Relaxed point defects in MgZrO3 (R3c)

Each is one defect in a periodic cell, named by the atoms that it adds and removes. Nearby atoms may have rearranged, and its site needn't be the most stable one. Unless it was free, the lattice is the bulk crystal's, which may come from another functional.

One interstitial Br atom (BrMg16O48Zr16, charge -1), loosely relaxed in r2SCAN:
81
Lattice="-5.288 -9.1591 0 -10.576 0 0 -5.288 -3.053 -9.491" pbc="T T T"
Mg -15.934 -12.134 -9.472
Mg -10.636 -12.189 -9.44
Zr -13.235 -10.688 -8.867
Zr -15.934 -6.134 -8.866
Zr -18.593 -10.673 -8.797
Zr -10.619 -6.09 -8.765
O -7.226 -6.3 -8.109
O -15.091 -10.817 -8.008
O -17.718 -9.042 -7.981
O -12.447 -9.018 -8.013
O -14.852 -7.637 -7.99
O -12.484 -6.247 -7.98
O -15.1 -4.507 -7.991
O -9.793 -4.406 -7.993
O -12.166 -3.044 -7.988
O -6.915 -3.038 -8.004
O -9.823 -10.989 -7.859
O -9.676 -7.539 -7.829
Mg -10.598 -9.233 -7.17
Mg -7.954 -4.601 -7.19
Mg -15.893 -9.174 -7.136
Mg -13.234 -4.562 -7.14
Zr -7.989 -7.654 -6.581
Zr -13.234 -7.653 -6.505
Zr -10.587 -3.051 -6.493
Zr -5.275 -3.133 -6.424
O -6.464 -4.749 -5.853
O -16.716 -7.863 -5.684
O -11.394 -7.838 -5.677
O -13.877 -3.207 -5.747
O -16.666 -10.56 -5.612
O -11.386 -10.611 -5.57
O -14.286 -9.162 -5.617
O -9.003 -9.185 -5.644
O -14.012 -6.005 -5.57
O -8.716 -5.981 -5.637
O -11.545 -4.636 -5.648
O -8.746 -3.178 -5.622
Mg -15.956 -6.261 -4.932
Mg -10.492 -6.173 -4.857
Mg -13.237 -1.554 -4.779
Mg -7.956 -1.522 -4.721
Zr -15.916 -9.165 -4.13
Zr -10.612 -9.11 -4.142
Zr -13.017 -4.694 -4.084
Zr -7.931 -4.568 -4.14
Br -4.929 -4.069 -3.794
O -11.9 -6.296 -3.473
O -15.167 -7.465 -3.305
O -9.684 -7.53 -3.257
O -6.924 -6.089 -3.253
O -9.753 -4.702 -3.274
O -12.448 -2.907 -3.251
O -12.462 -9.283 -3.237
O -7.155 -9.311 -3.248
O -7.322 -2.826 -3.165
O -9.618 -1.494 -3.224
O -4.289 -1.383 -3.162
Mg -13.23 -7.515 -2.511
Mg -7.888 -7.615 -2.379
Mg -10.592 -3.063 -2.377
O -13.815 -5.451 -2.271
Mg -5.494 -2.65 -2.091
Zr -10.545 -6.135 -1.815
Zr -5.239 -6.059 -1.702
Zr -2.66 -1.479 -1.74
Zr -8.105 -1.43 -1.7
O -11.368 -4.452 -0.962
O -8.773 -8.992 -0.86
O -14.126 -8.899 -0.888
O -6.366 -7.618 -0.885
O -11.759 -7.514 -0.891
O -8.745 -6.237 -0.885
O -6.106 -4.341 -0.878
O -9.042 -3.032 -0.862
O -11.408 -1.661 -0.865
O -3.809 -2.922 -0.849
O -6.279 -1.534 -0.752
Mg -13.315 -4.633 -0.381
O -3.968 -6.245 -0.168
Mg -7.958 -4.554 -0.032

One interstitial Br atom (BrMg16O48Zr16, charge +1), loosely relaxed in r2SCAN:
81
Lattice="-5.288 -9.1591 0 -10.576 0 0 -5.288 -3.053 -9.491" pbc="T T T"
Mg -7.976 -7.555 -9.48
Mg -15.92 -12.139 -9.288
Zr -18.526 -10.628 -9.058
Zr -15.852 -6.154 -8.84
Zr -10.622 -6.066 -8.753
Zr -13.273 -10.595 -8.725
O -12.513 -6.277 -8.06
O -15.117 -4.438 -8.073
O -14.851 -7.683 -7.976
O -9.529 -7.594 -7.96
O -7.14 -6.258 -7.976
O -6.921 -3.075 -8.03
O -9.637 -10.806 -7.851
O -12.387 -8.969 -7.94
O -9.809 -4.38 -7.923
O -15.056 -10.85 -7.825
O -17.795 -9.12 -7.842
O -12.243 -2.865 -7.833
Mg -13.25 -4.584 -7.273
Mg -10.56 -9.134 -7.102
Mg -7.984 -4.566 -7.069
Mg -15.867 -9.178 -7.037
Zr -13.224 -7.661 -6.474
Zr -5.366 -3.12 -6.512
Zr -7.939 -7.556 -6.448
Mg -18.546 -10.685 -6.255
Zr -10.626 -3.126 -6.244
O -11.664 -4.875 -5.875
O -14.056 -3.348 -5.842
O -11.335 -10.595 -5.571
O -16.667 -10.47 -5.638
O -14.265 -9.115 -5.569
O -8.997 -9.124 -5.621
O -11.382 -7.818 -5.59
O -14.129 -6.029 -5.644
O -8.741 -5.922 -5.588
O -6.371 -4.619 -5.61
O -16.722 -7.783 -5.542
O -8.729 -3.183 -5.539
Mg -13.233 -10.631 -4.71
Mg -10.551 -6.154 -4.74
Mg -5.343 -6.138 -4.7
Zr -13.246 -4.793 -4.29
Zr -10.55 -9.142 -4.102
Zr -7.902 -4.544 -4.059
Zr -15.978 -9.159 -4.02
O -11.639 -3.333 -3.966
Br -13.177 -2.281 -3.613
O -12.159 -6.153 -3.275
O -4.468 -4.735 -3.256
O -12.389 -9.317 -3.233
O -15.086 -7.48 -3.226
O -9.77 -7.484 -3.228
O -6.873 -6.066 -3.185
O -9.692 -4.794 -3.178
O -7.101 -2.894 -3.173
O -9.518 -1.481 -3.216
O -4.331 -1.385 -2.901
O -7.003 -9.112 -2.817
Mg -13.234 -7.661 -2.484
Mg -7.963 -7.499 -2.272
Mg -10.465 -3.065 -2.342
Mg -5.255 -3.085 -2.263
Zr -10.575 -6.096 -1.725
Zr -5.293 -6.099 -1.718
Zr -7.901 -1.517 -1.721
Zr -2.682 -1.262 -1.289
O -14.048 -8.987 -0.904
O -11.611 -7.633 -0.867
O -13.992 -6.169 -0.896
O -11.413 -4.424 -0.89
O -8.982 -3.046 -0.872
O -11.364 -1.707 -0.858
O -8.749 -6.192 -0.804
O -6.033 -4.402 -0.843
O -3.699 -2.946 -0.763
O -8.865 -8.789 -0.72
O -6.314 -7.536 -0.708
O -6.145 -1.609 -0.715
Mg -7.902 -4.545 -0.014
Mg -10.576 -0.006 -0.014

One interstitial Br atom (BrMg16O48Zr16, charge +3), loosely relaxed in r2SCAN:
81
Lattice="-5.288 -9.1591 0 -10.576 0 0 -5.288 -3.053 -9.491" pbc="T T T"
Zr -18.509 -10.687 -9.035
Zr -13.237 -10.581 -8.809
Zr -10.661 -6.173 -8.808
Zr -15.766 -6.147 -8.81
O -7.201 -6.092 -8.12
O -9.61 -4.458 -8.119
O -6.99 -3.19 -8.119
O -15.07 -10.857 -7.974
O -12.375 -8.958 -8
O -14.791 -7.704 -7.999
O -9.507 -7.623 -7.974
O -12.497 -6.238 -7.999
O -15.087 -4.422 -7.975
O -9.657 -10.856 -7.882
O -17.793 -9.108 -7.886
O -12.215 -2.935 -7.88
Mg -15.879 -9.175 -7.156
Mg -10.559 -9.165 -7.152
Mg -13.227 -4.563 -7.153
Mg -7.933 -4.581 -6.88
Zr -13.221 -7.633 -6.5
Zr -7.958 -7.585 -6.459
Zr -10.522 -3.06 -6.458
Zr -5.322 -3.102 -6.46
Mg -18.508 -10.689 -6.119
O -11.394 -10.54 -5.703
O -16.652 -7.765 -5.701
O -11.367 -7.732 -5.651
O -11.618 -4.601 -5.704
O -16.61 -10.555 -5.633
O -14.229 -9.191 -5.649
O -8.994 -9.11 -5.632
O -14.064 -5.98 -5.648
O -8.728 -5.937 -5.575
O -6.362 -4.593 -5.574
O -14.058 -3.238 -5.632
O -8.709 -3.215 -5.574
Mg -10.57 -6.059 -4.744
Mg -5.333 -6.127 -4.742
Mg -7.893 -1.558 -4.742
Zr -15.73 -9.15 -4.183
Zr -10.652 -9.048 -4.18
Zr -13.279 -4.703 -4.182
Zr -7.932 -4.581 -3.991
O -12.451 -9.308 -3.283
O -15.056 -7.462 -3.284
O -12.155 -6.132 -3.285
O -6.984 -9.06 -3.212
O -9.769 -7.494 -3.242
O -6.887 -6.117 -3.196
O -9.785 -4.72 -3.198
O -4.49 -4.713 -3.24
O -12.269 -3.161 -3.232
O -7.127 -2.908 -3.196
O -9.536 -1.532 -3.241
O -4.535 -1.523 -3.214
Br -2.645 -1.53 -3.227
Mg -13.222 -7.633 -2.454
Mg -7.969 -7.613 -2.274
Mg -5.29 -3.097 -2.272
Mg -10.538 -3.032 -2.275
Zr -10.589 -6.087 -1.744
Zr -5.3 -6.128 -1.742
Zr -7.91 -1.525 -1.743
O -14.033 -9.009 -0.914
O -11.624 -7.649 -0.915
O -14.007 -6.244 -0.914
O -8.737 -8.958 -0.807
O -6.314 -7.599 -0.774
O -8.741 -6.256 -0.849
O -11.358 -4.475 -0.775
O -6.08 -4.442 -0.848
O -3.74 -3.091 -0.807
O -8.98 -3.045 -0.849
O -11.321 -1.695 -0.808
O -6.13 -1.669 -0.773
Zr -2.645 -1.53 -0.252
Mg -15.815 -9.16 -0.012
Mg -10.6 -9.116 -0.011
Mg -13.247 -4.626 -0.008
Mg -7.934 -4.582 -0.028

One interstitial Br atom (BrMg16O48Zr16, charge +5), loosely relaxed in r2SCAN:
81
Lattice="-5.288 -9.1591 0 -10.576 0 0 -5.288 -3.053 -9.491" pbc="T T T"
Zr -7.936 -4.581 -9.465
Zr -18.508 -10.687 -9.037
Zr -13.225 -10.565 -8.822
Zr -15.755 -6.166 -8.824
Zr -10.682 -6.175 -8.823
O -15.049 -10.867 -8.006
O -12.366 -8.956 -7.99
O -14.792 -7.714 -7.989
O -9.507 -7.603 -8.005
O -12.504 -6.232 -7.987
O -7.174 -6.081 -8.048
O -9.613 -4.49 -8.046
O -15.108 -4.434 -8.006
O -7.013 -3.174 -8.046
O -9.675 -10.87 -7.919
O -17.794 -9.085 -7.921
O -12.189 -2.949 -7.922
Mg -15.902 -9.197 -7.194
Mg -10.527 -9.177 -7.192
Mg -13.233 -4.528 -7.194
Mg -7.934 -4.582 -6.747
Zr -13.22 -7.634 -6.504
Zr -7.958 -7.567 -6.483
Zr -10.506 -3.066 -6.483
Zr -5.334 -3.107 -6.48
Mg -18.51 -10.687 -6.129
O -16.605 -10.552 -5.68
O -11.34 -10.545 -5.654
O -9.003 -9.106 -5.681
O -16.684 -7.809 -5.654
O -11.639 -4.546 -5.65
O -14.053 -3.247 -5.681
O -14.216 -9.197 -5.623
O -11.369 -7.715 -5.622
O -14.078 -5.99 -5.622
O -8.719 -5.953 -5.525
O -6.352 -4.577 -5.526
O -8.727 -3.215 -5.524
Mg -5.369 -6.154 -4.737
Mg -10.576 -6.015 -4.737
Mg -7.853 -1.574 -4.736
Zr -15.712 -9.189 -4.247
Zr -10.628 -9.015 -4.244
Zr -13.322 -4.699 -4.244
Zr -7.932 -4.581 -3.946
O -7.267 -9.308 -3.373
O -12.359 -2.788 -3.381
O -4.169 -1.639 -3.378
O -12.389 -9.322 -3.281
O -15.098 -7.51 -3.282
O -12.174 -6.071 -3.282
O -9.784 -7.498 -3.229
O -6.896 -6.153 -3.196
O -9.811 -4.693 -3.195
O -4.481 -4.723 -3.226
O -7.091 -2.898 -3.195
O -9.532 -1.519 -3.228
Br -2.644 -1.528 -2.673
Mg -13.221 -7.634 -2.482
Mg -7.993 -7.603 -2.284
Mg -5.287 -3.121 -2.283
Mg -10.519 -3.019 -2.285
Zr -5.302 -6.156 -1.748
Zr -10.613 -6.07 -1.747
Zr -7.884 -1.514 -1.747
O -14.02 -9.012 -0.931
O -11.63 -7.636 -0.933
O -14.016 -6.256 -0.93
O -8.729 -9.029 -0.837
O -6.349 -7.652 -0.829
O -8.748 -6.263 -0.849
O -11.386 -4.418 -0.829
O -6.072 -4.447 -0.848
O -8.981 -3.034 -0.849
O -3.685 -3.046 -0.836
O -11.387 -1.671 -0.835
O -6.065 -1.675 -0.829
Mg -15.796 -9.159 -0.028
Mg -10.613 -9.101 -0.028
Mg -13.255 -4.642 -0.028
Mg -7.935 -4.581 -0.049

One interstitial Br atom (BrMg16O48Zr16, atomic moments summing to 0.9 μB), loosely relaxed in r2SCAN:
81
Lattice="-5.288 -9.1591 0 -10.576 0 0 -5.288 -3.053 -9.491" pbc="T T T"
Mg -15.886 -12.19 -9.47
Mg -10.622 -12.198 -9.479
Zr -15.935 -6.137 -8.867
Zr -18.539 -10.729 -8.776
Zr -13.238 -10.678 -8.849
Zr -10.608 -6.092 -8.734
O -7.218 -6.297 -8.076
O -9.831 -10.877 -7.95
O -15.077 -10.825 -7.983
O -17.736 -9.053 -7.991
O -12.451 -9.004 -7.993
O -9.592 -7.673 -8.011
O -14.859 -7.631 -7.974
O -12.477 -6.259 -7.977
O -15.104 -4.481 -8.01
O -9.788 -4.417 -7.967
O -12.131 -3.083 -7.993
O -6.897 -3.036 -8.014
Mg -13.244 -4.576 -7.161
Mg -7.95 -4.592 -7.193
Mg -15.898 -9.172 -7.125
Mg -10.618 -9.205 -7.116
Zr -7.992 -7.66 -6.559
Zr -13.243 -7.65 -6.487
Zr -5.279 -3.091 -6.495
Zr -10.583 -3.044 -6.477
O -6.463 -4.715 -5.848
O -13.875 -3.15 -5.818
O -16.724 -7.859 -5.681
O -11.392 -7.804 -5.654
O -11.388 -10.592 -5.587
O -16.655 -10.542 -5.609
O -14.285 -9.152 -5.599
O -9.021 -9.166 -5.631
O -14.012 -5.962 -5.605
O -8.761 -6.001 -5.646
O -11.539 -4.643 -5.631
O -8.747 -3.186 -5.613
Mg -15.944 -6.248 -4.971
Mg -7.945 -10.682 -4.787
Mg -10.53 -6.179 -4.758
Mg -7.96 -1.529 -4.714
Zr -13.008 -4.637 -4.152
Zr -7.979 -4.58 -4.153
Zr -15.898 -9.155 -4.111
Zr -10.63 -9.132 -4.114
Br -4.952 -4.021 -3.876
O -15.12 -7.418 -3.308
O -12.069 -6.237 -3.322
O -6.927 -6.104 -3.256
O -9.794 -4.733 -3.271
O -12.44 -2.872 -3.292
O -12.462 -9.315 -3.215
O -7.149 -9.28 -3.247
O -9.762 -7.501 -3.247
O -7.314 -2.876 -3.175
O -9.613 -1.503 -3.223
O -4.281 -1.385 -3.15
Mg -7.946 -7.623 -2.38
Mg -10.609 -3.074 -2.381
Mg -13.268 -7.616 -2.347
O -14.092 -4.994 -2.318
Mg -5.439 -2.692 -2.06
Zr -10.58 -6.141 -1.737
Zr -5.338 -6.083 -1.748
Zr -8.079 -1.508 -1.696
Zr -2.642 -1.479 -1.741
O -8.737 -8.981 -0.86
O -11.664 -7.613 -0.853
O -6.347 -7.603 -0.867
O -8.741 -6.239 -0.872
O -11.428 -4.459 -0.935
O -6.081 -4.374 -0.865
O -9.056 -3.087 -0.865
O -11.393 -1.673 -0.876
O -14.088 -9.02 -0.841
O -3.798 -2.855 -0.78
O -14.151 -6.443 -0.696
O -6.263 -1.598 -0.726
Mg -2.766 -4.594 -0.197
Mg -7.951 -4.565 -0.008

One interstitial Br atom (BrMg16O48Zr16, charge +2, atomic moments summing to 0.8 μB), loosely relaxed in r2SCAN:
81
Lattice="-5.288 -9.1591 0 -10.576 0 0 -5.288 -3.053 -9.491" pbc="T T T"
Mg -7.966 -7.69 -9.469
Zr -18.51 -10.685 -9.016
Zr -13.241 -10.581 -8.819
Zr -15.776 -6.155 -8.822
Zr -10.67 -6.173 -8.771
O -7.205 -6.092 -8.126
O -9.603 -4.455 -8.12
O -6.987 -3.198 -8.131
O -15.067 -10.864 -7.974
O -12.377 -8.973 -7.985
O -14.802 -7.708 -8.01
O -12.524 -6.262 -8.008
O -15.09 -4.43 -8.001
O -9.678 -10.848 -7.896
O -17.789 -9.09 -7.894
O -9.512 -7.627 -7.947
O -12.209 -2.938 -7.89
Mg -13.228 -4.576 -7.173
Mg -15.867 -9.176 -7.131
Mg -10.566 -9.162 -7.125
Mg -7.937 -4.584 -6.894
Zr -13.231 -7.642 -6.477
Zr -5.335 -3.103 -6.494
Zr -7.951 -7.589 -6.445
Zr -10.528 -3.058 -6.443
Mg -18.514 -10.689 -6.04
O -11.598 -4.652 -5.78
O -11.372 -10.557 -5.668
O -16.607 -10.531 -5.676
O -14.241 -9.184 -5.657
O -16.643 -7.742 -5.712
O -11.379 -7.73 -5.652
O -14.065 -3.267 -5.702
O -9.005 -9.109 -5.632
O -14.041 -5.97 -5.629
O -8.722 -5.934 -5.582
O -6.351 -4.6 -5.589
O -8.701 -3.206 -5.579
Mg -10.567 -6.069 -4.749
Mg -5.305 -6.127 -4.739
Mg -7.911 -1.523 -4.736
Zr -13.246 -4.649 -4.188
Zr -15.812 -9.166 -4.141
Zr -10.629 -9.057 -4.142
Zr -7.913 -4.571 -3.999
O -11.954 -3.162 -3.523
O -12.462 -9.28 -3.279
O -6.997 -9.027 -3.269
O -15.066 -7.452 -3.281
O -9.782 -7.451 -3.253
O -12.158 -6.103 -3.283
O -6.877 -6.103 -3.198
O -9.737 -4.73 -3.185
O -4.464 -4.688 -3.228
O -7.123 -2.905 -3.185
Br -2.799 -1.901 -3.212
O -9.501 -1.511 -3.237
O -4.646 -1.341 -2.958
Mg -13.233 -7.611 -2.466
Mg -7.979 -7.659 -2.306
Mg -10.49 -3.014 -2.288
Mg -5.302 -3.079 -2.246
Zr -10.583 -6.077 -1.752
Zr -5.305 -6.125 -1.744
Zr -7.903 -1.505 -1.747
O -14.035 -8.998 -0.908
O -11.624 -7.638 -0.911
O -14.011 -6.244 -0.906
O -8.979 -3.038 -0.853
O -8.736 -8.955 -0.798
O -6.31 -7.6 -0.777
O -8.741 -6.256 -0.843
O -11.38 -4.458 -0.799
O -6.083 -4.445 -0.833
O -3.769 -3.122 -0.75
O -11.322 -1.698 -0.821
O -6.167 -1.676 -0.711
Zr -2.652 -1.537 -0.296
Mg -15.819 -9.162 -0.026
Mg -10.603 -9.118 -0.008
Mg -7.934 -4.575 -0.02

One interstitial Br atom (BrMg16O48Zr16, charge +4, atomic moments summing to 0.9 μB), loosely relaxed in r2SCAN:
81
Lattice="-5.288 -9.1591 0 -10.576 0 0 -5.288 -3.053 -9.491" pbc="T T T"
Zr -18.509 -10.687 -9.06
Zr -13.24 -10.577 -8.81
Zr -10.663 -6.179 -8.81
Zr -15.761 -6.145 -8.811
O -7.192 -6.09 -8.093
O -9.612 -4.467 -8.092
O -6.998 -3.185 -8.093
O -15.069 -10.858 -7.976
O -12.37 -8.957 -8.002
O -14.793 -7.709 -8
O -9.505 -7.622 -7.975
O -12.501 -6.234 -8
O -15.09 -4.422 -7.976
O -9.65 -10.862 -7.89
O -17.801 -9.113 -7.892
O -12.213 -2.927 -7.889
Mg -15.894 -9.179 -7.178
Mg -10.548 -9.177 -7.176
Mg -13.223 -4.547 -7.175
Mg -7.933 -4.582 -6.834
Zr -13.221 -7.634 -6.518
Zr -7.961 -7.585 -6.459
Zr -10.52 -3.058 -6.459
Zr -5.319 -3.102 -6.458
Mg -18.507 -10.688 -6.199
O -11.374 -10.534 -5.695
O -16.658 -7.785 -5.693
O -11.632 -4.584 -5.692
O -16.626 -10.56 -5.631
O -14.216 -9.201 -5.648
O -8.982 -9.123 -5.63
O -11.364 -7.716 -5.65
O -14.079 -5.986 -5.648
O -8.723 -5.942 -5.555
O -6.36 -4.585 -5.554
O -14.051 -3.221 -5.63
O -8.716 -3.216 -5.554
Mg -5.358 -6.142 -4.743
Mg -10.572 -6.032 -4.743
Mg -7.868 -1.57 -4.742
Zr -15.704 -9.171 -4.225
Zr -10.646 -9.017 -4.222
Zr -13.31 -4.714 -4.223
Zr -7.933 -4.58 -3.973
O -12.421 -9.316 -3.288
O -15.074 -7.484 -3.29
O -12.164 -6.103 -3.29
O -12.291 -3.056 -3.264
O -4.442 -1.565 -3.256
O -7.059 -9.12 -3.244
O -9.775 -7.494 -3.239
O -6.892 -6.134 -3.198
O -9.799 -4.705 -3.198
O -4.488 -4.719 -3.236
O -7.109 -2.903 -3.198
O -9.532 -1.526 -3.236
Br -2.646 -1.528 -2.987
Mg -13.22 -7.635 -2.477
Mg -7.987 -7.598 -2.265
Mg -5.294 -3.12 -2.263
Mg -10.518 -3.024 -2.265
Zr -10.6 -6.078 -1.745
Zr -5.303 -6.142 -1.744
Zr -7.898 -1.522 -1.744
O -14.032 -9.01 -0.928
O -11.624 -7.648 -0.928
O -14.008 -6.244 -0.927
O -8.735 -8.975 -0.803
O -6.33 -7.622 -0.798
O -8.751 -6.255 -0.848
O -6.076 -4.452 -0.848
O -11.369 -4.45 -0.798
O -3.727 -3.079 -0.802
O -8.974 -3.038 -0.847
O -11.337 -1.689 -0.802
O -6.102 -1.672 -0.797
Zr -2.645 -1.528 -0.155
Mg -15.809 -9.16 -0.012
Mg -10.605 -9.113 -0.012
Mg -13.249 -4.629 -0.012
Mg -7.933 -4.582 -0.042
